Relaxed surfaces of HfMo2O8 (P213)

Miller indices refer to the conventional cell with roughly a = 9.1 Å. A slab's termination, or an adsorbate's site, needn't be the most stable one. Unless it was free, the lattice is the bulk crystal's, which may come from another functional.

A (100) slab (4 Hf, 8 Mo and 32 O atoms), relaxed in r2SCAN with the first 18 atoms held:
44
Lattice="9.1565 0 0 0 9.1565 0 0 0 24.9565" pbc="T T F"
O 7.267 8.538 9.421
O 6.486 3.938 9.505
O 8.594 1.908 9.584
O 5.056 6.467 9.561
Mo 8.198 3.62 9.902
Mo 6.077 7.658 10.442
O 3.96 4.101 10.832
O 0.641 8.594 10.851
O 2.103 2.103 11.046
O 7.053 6.681 11.418
O 8.516 4.016 11.613
O 5.197 8.679 11.632
Mo 3.079 3.079 12.022
Mo 0.959 8.198 12.563
O 4.101 1.889 12.903
O 0.562 6.486 12.881
O 1.889 3.96 13.044
O 2.67 8.516 12.959
O 2.434 7.153 6.132
O 0.651 5.141 6.24
O 3.998 0.56 6.439
Mo 1.549 6.2 7.202
Mo 3.596 0.995 8.011
O 0.444 7.428 8.121
O 4.17 2.736 8.239
O 2.861 5.304 8.218
O 1.773 0.786 8.293
Hf 4.474 4.54 9.027
O 0.04 4.616 8.968
Hf 0.114 9.117 9.053
O 4.488 9.135 9.088
Hf 9.043 4.539 13.411
O 4.667 4.556 13.381
Hf 4.683 9.119 13.437
O 9.116 0.036 13.498
O 6.295 0.726 14.249
O 7.382 5.362 14.17
O 4.99 7.315 14.226
O 8.723 2.85 14.347
Mo 5.559 5.573 14.456
Mo 7.609 1.625 15.259
O 5.158 5.141 16.028
O 8.5 0.565 16.227
O 6.725 2.584 16.325

A (100) slab with H2O added as an adsorbate (2 H, 4 Hf, 8 Mo and 33 O atoms), relaxed in r2SCAN with the first 13 atoms held:
47
Lattice="9.1565 0 0 0 9.1565 0 0 0 24.9565" pbc="T T F"
O 2.434 7.153 6.132
O 0.651 5.141 6.24
O 3.998 0.56 6.439
Mo 1.549 6.2 7.202
Mo 3.596 0.995 8.011
O 0.444 7.428 8.121
O 4.17 2.736 8.239
O 2.861 5.304 8.218
O 1.773 0.786 8.293
Hf 4.474 4.54 9.027
O 0.04 4.616 8.968
Hf 0.114 9.117 9.053
O 4.488 9.135 9.088
O 6.494 3.96 9.229
O 5.239 6.451 9.189
O 7.252 8.729 9.206
O 8.543 1.923 9.313
Mo 8.139 3.586 9.766
Mo 6.124 7.681 10.155
O 3.908 4.211 10.877
O 0.686 8.548 10.88
O 7.217 6.704 11.026
O 1.98 2.332 11.121
O 5.223 8.472 11.501
O 8.33 3.845 11.58
Mo 3.046 3.176 12.134
Mo 0.986 8.185 12.625
O 3.995 1.824 12.811
O 0.495 6.514 13.048
O 2.695 8.397 12.987
O 1.837 4.051 13.172
Hf 8.983 4.529 13.28
Hf 4.691 9.079 13.401
O 4.554 4.416 13.476
O 0.119 0.169 13.557
O 6.64 0.592 13.57
O 7.329 5.224 14.149
O 5.088 7.204 14.067
O 8.744 2.827 14.348
Mo 5.52 5.483 14.454
Mo 7.622 1.462 14.806
O 4.374 0.588 15.293
H 5.374 1.81 15.615
O 6.227 2.369 15.562
O 8.202 0.46 16.026
H 4.235 0.083 16.096
O 5.145 5.232 16.078

A (100) slab with H2O added as an adsorbate (2 H, 4 Hf, 8 Mo and 33 O atoms), relaxed in r2SCAN with the first 13 atoms held:
47
Lattice="9.1565 0 0 0 9.1565 0 0 0 24.9565" pbc="T T F"
O 2.434 7.153 6.132
O 0.651 5.141 6.24
O 3.998 0.56 6.439
Mo 1.549 6.2 7.202
Mo 3.596 0.995 8.011
O 0.444 7.428 8.121
O 4.17 2.736 8.239
O 2.861 5.304 8.218
O 1.773 0.786 8.293
Hf 4.474 4.54 9.027
O 0.04 4.616 8.968
Hf 0.114 9.117 9.053
O 4.488 9.135 9.088
O 5.24 6.466 9.106
O 7.232 8.741 9.075
O 6.488 3.967 9.236
O 8.537 1.919 9.337
Mo 8.136 3.591 9.772
Mo 6.14 7.695 10.047
O 3.922 4.257 10.888
O 7.253 6.717 10.882
O 0.638 8.565 10.883
O 2.043 2.33 11.088
O 5.296 8.485 11.467
O 8.323 3.855 11.576
Mo 3.047 3.208 12.133
Mo 0.992 8.202 12.632
O 4.015 1.878 12.853
O 2.711 8.468 12.951
O 1.8 4.044 13.134
O 0.531 6.524 13.073
Hf 8.938 4.556 13.295
Hf 4.74 9.111 13.268
O 4.48 4.511 13.514
O 0.128 0.15 13.581
O 6.558 0.645 13.714
O 7.251 5.363 14.03
O 4.99 7.318 14.155
O 8.644 2.95 14.397
Mo 5.475 5.583 14.46
Mo 7.493 1.607 14.99
O 4.172 0.651 15.355
H 4.724 1.418 15.651
O 6.19 2.399 15.784
H 4.166 0.018 16.081
O 5.211 5.286 16.096
O 8.204 0.612 16.157

A (100) slab with NH3 added as an adsorbate (3 H, 4 Hf, 8 Mo, 1 N and 32 O atoms), relaxed in r2SCAN with the first 13 atoms held:
48
Lattice="9.1565 0 0 0 9.1565 0 0 0 24.9565" pbc="T T F"
O 2.434 7.153 6.132
O 0.651 5.141 6.24
O 3.998 0.56 6.439
Mo 1.549 6.2 7.202
Mo 3.596 0.995 8.011
O 0.444 7.428 8.121
O 4.17 2.736 8.239
O 2.861 5.304 8.218
O 1.773 0.786 8.293
Hf 4.474 4.54 9.027
O 0.04 4.616 8.968
Hf 0.114 9.117 9.053
O 4.488 9.135 9.088
O 7.233 8.752 9.024
O 5.236 6.466 9.11
O 6.488 3.966 9.258
O 8.541 1.921 9.361
Mo 8.142 3.596 9.784
Mo 6.163 7.702 10.019
O 7.297 6.724 10.829
O 3.94 4.242 10.892
O 0.649 8.57 10.883
O 2.057 2.319 11.13
O 5.372 8.516 11.45
O 8.353 3.862 11.586
Mo 3.094 3.188 12.151
Mo 1.046 8.168 12.615
O 4.048 1.846 12.87
O 2.771 8.417 12.918
O 0.592 6.484 13.029
O 1.885 4.034 13.187
Hf 9.008 4.519 13.306
Hf 4.802 9.084 13.279
O 4.596 4.45 13.506
O 0.206 0.086 13.621
O 6.571 0.619 13.843
O 7.354 5.317 14.106
O 5.088 7.257 14.088
O 8.748 2.884 14.371
Mo 5.559 5.539 14.466
Mo 7.575 1.604 15.061
N 4.013 0.549 15.413
H 3.032 0.82 15.418
H 4.547 1.358 15.748
O 6.364 2.485 15.875
O 5.217 5.295 16.099
H 4.117 8.975 16.113
O 8.316 0.631 16.232

A (100) slab with NH3 added as an adsorbate (3 H, 4 Hf, 8 Mo, 1 N and 32 O atoms), relaxed in r2SCAN with the first 13 atoms held:
48
Lattice="9.1565 0 0 0 9.1565 0 0 0 24.9565" pbc="T T F"
O 2.434 7.153 6.132
O 0.651 5.141 6.24
O 3.998 0.56 6.439
Mo 1.549 6.2 7.202
Mo 3.596 0.995 8.011
O 0.444 7.428 8.121
O 4.17 2.736 8.239
O 2.861 5.304 8.218
O 1.773 0.786 8.293
Hf 4.474 4.54 9.027
O 0.04 4.616 8.968
Hf 0.114 9.117 9.053
O 4.488 9.135 9.088
O 6.489 3.983 9.154
O 5.215 6.47 9.212
O 7.237 8.715 9.154
O 8.517 1.914 9.276
Mo 8.117 3.58 9.729
Mo 6.108 7.719 10.136
O 3.934 4.212 10.885
O 0.642 8.557 10.881
O 1.997 2.334 11.046
O 7.192 6.756 11.029
O 8.246 3.829 11.54
O 5.247 8.573 11.505
Mo 2.992 3.2 12.111
Mo 0.926 8.185 12.641
O 3.891 1.862 12.899
O 2.628 8.456 13.029
O 1.74 4.065 13.074
O 0.459 6.508 13.072
Hf 8.867 4.54 13.258
Hf 4.669 9.118 13.34
O 4.414 4.474 13.529
O 0.021 0.127 13.562
O 6.434 0.665 13.898
O 7.19 5.306 14.047
O 4.953 7.282 14.121
O 8.65 2.927 14.357
Mo 5.414 5.552 14.463
Mo 7.498 1.636 15.074
N 3.938 0.607 15.491
H 2.955 0.858 15.533
H 4.472 1.426 15.79
O 6.317 2.509 15.938
O 5.125 5.293 16.103
O 8.279 0.657 16.214
H 4.089 9.047 16.195

A (100) slab with NH3 added as an adsorbate (3 H, 4 Hf, 8 Mo, 1 N and 32 O atoms), relaxed in r2SCAN with the first 13 atoms held:
48
Lattice="9.1565 0 0 0 9.1565 0 0 0 24.9565" pbc="T T F"
O 2.434 7.153 6.132
O 0.651 5.141 6.24
O 3.998 0.56 6.439
Mo 1.549 6.2 7.202
Mo 3.596 0.995 8.011
O 0.444 7.428 8.121
O 4.17 2.736 8.239
O 2.861 5.304 8.218
O 1.773 0.786 8.293
Hf 4.474 4.54 9.027
O 0.04 4.616 8.968
Hf 0.114 9.117 9.053
O 4.488 9.135 9.088
O 7.224 8.722 9.028
O 5.223 6.485 9.155
O 6.482 3.988 9.252
O 8.515 1.901 9.372
Mo 8.138 3.596 9.79
Mo 6.113 7.752 10.04
O 3.887 4.223 10.875
O 7.207 6.824 10.946
O 0.658 8.52 10.86
O 1.957 2.336 10.965
O 5.296 8.628 11.468
O 8.31 3.897 11.567
Mo 2.944 3.159 12.069
Mo 0.816 8.132 12.631
O 3.823 1.789 12.826
O 0.455 6.431 12.994
O 1.706 3.946 13.099
O 2.478 8.532 13.166
Hf 4.546 9.034 13.196
Hf 8.852 4.454 13.438
O 4.366 4.36 13.514
O 8.862 9.093 13.471
O 7.104 5.276 14.035
O 4.784 7.194 13.984
O 6.019 0.631 14.24
O 8.45 2.691 14.23
Mo 5.322 5.504 14.411
Mo 7.354 1.531 15.2
N 0.43 5.007 15.608
H 1.388 4.72 15.784
H 0.374 6.001 15.81
O 5.017 5.288 16.056
O 8.249 0.487 16.193
O 6.529 2.572 16.25
H 9.002 4.538 16.294

A (100) slab (4 Hf, 8 Mo and 32 O atoms), relaxed in r2SCAN with the first 13 atoms held:
44
Lattice="9.1565 0 0 0 9.1565 0 0 0 24.9565" pbc="T T F"
O 2.434 7.153 6.132
O 0.651 5.141 6.24
O 3.998 0.56 6.439
Mo 1.549 6.2 7.202
Mo 3.596 0.995 8.011
O 0.444 7.428 8.121
O 4.17 2.736 8.239
O 2.861 5.304 8.218
O 1.773 0.786 8.293
Hf 4.474 4.54 9.027
O 0.04 4.616 8.968
Hf 0.114 9.117 9.053
O 4.488 9.135 9.088
O 7.228 8.709 9.039
O 6.489 3.998 9.119
O 5.209 6.489 9.195
O 8.503 1.906 9.3
Mo 8.107 3.586 9.723
Mo 6.113 7.758 10.066
O 3.936 4.211 10.879
O 0.615 8.569 10.884
O 1.992 2.359 11.037
O 7.197 6.819 10.976
O 8.196 3.867 11.523
O 5.319 8.687 11.465
Mo 2.955 3.237 12.125
Mo 0.866 8.227 12.663
O 3.81 1.897 12.96
O 1.677 4.109 13.033
O 0.435 6.543 13.082
O 2.562 8.568 13.079
Hf 4.629 9.145 13.213
Hf 8.8 4.571 13.262
O 9.029 0.122 13.536
O 4.339 4.535 13.511
O 7.115 5.381 13.99
O 6.188 0.78 14.079
O 4.856 7.356 14.071
O 8.553 2.958 14.319
Mo 5.341 5.626 14.432
Mo 7.369 1.759 15.171
O 6.355 2.757 16.076
O 5.069 5.381 16.068
O 8.168 0.766 16.275
